Relaxed structures: Mo(110) on Sc2O3(110) (bixbyite structure)

The metal film is strained to fit the substrate, and the learned potential PET-MAD placed it. DFT then relaxed the substrate's upper half and the film's two nearest planes, with the rest of the film rigid.

The substrate's slab alone (48 O and 32 Sc atoms), relaxed in r2SCAN+rVV10:
80
Lattice="-2.8328 8.0123 0 -8.4983 0 0 0 0 32.1449" pbc="T T F"
O -3.142 1.201 5.5
O -3.72 6.732 5.508
Sc -7.443 5.086 5.617
O -8.065 7.026 5.58
O -6.386 3.327 5.669
Sc -4.467 2.662 5.793
O -9.337 4.728 5.83
Sc -10.151 6.725 5.796
O -7.642 0.672 5.874
Sc -1.221 0.722 5.96
O -3.653 3.979 7
Sc -6.903 7.855 7.01
Sc -7.137 2.012 7.245
O -6.36 5.746 7.156
O -9.188 2.316 7.304
Sc -4.261 5.977 7.326
O -5.024 1.665 7.42
Sc -1.625 4.112 7.621
O -2.196 6.198 7.683
O -4.843 7.965 7.674
O -7.681 0.731 8.933
Sc -4.477 3.147 8.887
O -7.677 7.304 8.915
O -6.605 3.238 8.996
Sc -1.202 1.279 9.107
Sc -6.884 5.287 9.134
O -8.908 4.862 9.195
O -2.437 3.002 9.269
O -4.722 5.174 9.267
Sc -9.705 6.878 9.362
O -2.162 0.096 10.507
Sc -6.889 1.864 10.559
O -4.737 2.042 10.587
Sc -1.422 4.009 10.836
O -2.42 5.863 10.77
Sc -7.082 8.01 10.808
O -8.91 2.149 10.91
O -6.601 5.97 11.083
Sc -4.452 6.153 11.085
O -9.168 7.912 11.157
Sc -1.623 1.147 12.319
O -6.604 2.821 12.402
O -8.908 4.99 12.41
O -2.429 3.139 12.473
Sc -4.459 2.721 12.59
Sc -10.119 6.715 12.57
O -3.655 0.722 12.72
O -4.739 4.774 12.662
O -3.655 7.283 12.732
Sc -6.884 4.873 12.848
O -0.678 1.776 14.045
O -9.3 7.995 13.977
Sc -9.713 3.849 14.051
Sc -7.085 2.002 14.259
Sc -4.259 6.008 14.293
O -6.333 6.34 14.259
O -2.172 5.66 14.366
Sc -4.47 0.152 14.513
O -5.009 2.231 14.574
O -7.677 4.009 14.651
Sc -10.151 7.106 15.805
O -2.044 3.248 15.867
O -4.857 4.715 15.919
O -3.761 7.242 15.9
O -7.569 1.198 16.133
Sc -1.217 1.267 16.063
Sc -6.862 5.294 16.142
O -3.283 0.88 16.156
O -8.081 7.011 16.218
Sc -4.114 2.84 16.459
O -7.792 4.085 17.477
Sc -4.012 5.781 17.463
O -10.416 5.99 17.459
Sc -1.465 3.984 17.646
Sc -7.094 7.987 17.61
O -5.344 1.708 17.816
Sc -7.347 2.216 17.805
O -5.894 6.429 17.837
O -0.845 1.958 17.983
O -3.442 3.921 18.064

The strained film alone (36 Mo atoms), relaxed in r2SCAN+rVV10:
36
Lattice="-2.8328 8.0123 0 -8.4983 0 0 0 0 32.1449" pbc="T T F"
Mo -6.599 0.73 20.477
Mo -1.248 1.62 20.477
Mo -4.396 2.51 20.477
Mo -7.544 3.4 20.477
Mo -2.193 4.291 20.477
Mo -5.34 5.181 20.477
Mo -8.488 6.071 20.477
Mo -3.137 6.961 20.477
Mo -6.285 7.852 20.477
Mo -5.025 0.284 22.496
Mo -8.173 1.174 22.496
Mo -2.822 2.064 22.496
Mo -5.97 2.955 22.496
Mo -9.117 3.845 22.496
Mo -3.766 4.735 22.496
Mo -6.914 5.625 22.496
Mo -10.062 6.516 22.496
Mo -4.711 7.406 22.496
Mo -6.598 0.729 24.669
Mo -1.248 1.62 24.669
Mo -4.395 2.51 24.669
Mo -7.543 3.4 24.669
Mo -2.192 4.29 24.669
Mo -5.339 5.181 24.669
Mo -8.487 6.071 24.669
Mo -3.136 6.961 24.669
Mo -6.284 7.851 24.669
Mo -5.025 0.284 26.892
Mo -8.172 1.175 26.892
Mo -2.821 2.065 26.892
Mo -5.969 2.955 26.892
Mo -9.116 3.845 26.892
Mo -3.766 4.736 26.892
Mo -6.913 5.626 26.892
Mo -10.061 6.516 26.892
Mo -4.71 7.406 26.892
